Relaxed surfaces of Cs2LiGaAs2 (Ibam)

Miller indices refer to the conventional cell with roughly a = 6.5 Å, b = 16.6 Å, c = 6.4 Å. A slab's termination, or an adsorbate's site, needn't be the most stable one. Unless it was free, the lattice is the bulk crystal's, which may come from another functional.

A (010) slab (8 As, 8 Cs, 4 Ga and 4 Li atoms), relaxed in r2SCAN+rVV10:
24
Lattice="6.4659 0 0 0 6.4988 0 0 0 30.2766" pbc="T T F"
Cs 0 1.533 8.162
Cs 3.233 4.966 8.162
As 3.233 1.8 9.72
As 0 4.699 9.72
Li 1.616 0 11.035
Li 4.849 0 11.035
Ga 1.616 3.249 11.034
Ga 4.849 3.249 11.034
As 0 1.809 12.357
As 3.233 4.689 12.357
Cs 3.233 1.495 13.883
Cs 0 5.004 13.883
Cs 0 1.755 16.394
Cs 3.233 4.744 16.394
As 3.233 1.44 17.92
As 0 5.059 17.92
Ga 1.616 0 19.243
Ga 4.849 0 19.243
Li 1.616 3.249 19.242
Li 4.849 3.249 19.242
As 0 1.45 20.557
As 3.233 5.049 20.557
Cs 3.233 1.717 22.114
Cs 0 4.782 22.114

A (010) slab (12 As, 12 Cs, 6 Ga and 6 Li atoms), relaxed in r2SCAN+rVV10 with the first 12 atoms held:
36
Lattice="6.4659 0 0 0 6.4988 0 0 0 38.5026" pbc="T T F"
Cs 0 1.743 16.416
Cs 3.233 4.756 16.416
As 3.233 1.456 17.902
As 0 5.043 17.902
Ga 1.616 0 19.251
Ga 4.849 0 19.251
Li 1.616 3.249 19.251
Li 4.849 3.249 19.251
As 0 1.456 20.601
As 3.233 5.043 20.601
Cs 3.233 1.743 22.087
Cs 0 4.756 22.087
Cs 0 1.533 8.162
Cs 3.233 4.966 8.162
As 3.233 1.8 9.72
As 0 4.699 9.72
Li 1.616 0 11.035
Li 4.849 0 11.035
Ga 1.616 3.249 11.034
Ga 4.849 3.249 11.034
As 0 1.809 12.357
As 3.233 4.689 12.357
Cs 3.233 1.495 13.883
Cs 0 5.004 13.883
Cs 0 1.495 24.62
Cs 3.233 5.004 24.62
As 3.233 1.809 26.146
As 0 4.689 26.146
Li 1.616 0 27.468
Li 4.849 0 27.468
Ga 1.616 3.249 27.469
Ga 4.849 3.249 27.469
As 0 1.8 28.783
As 3.233 4.699 28.783
Cs 3.233 1.533 30.34
Cs 0 4.966 30.34
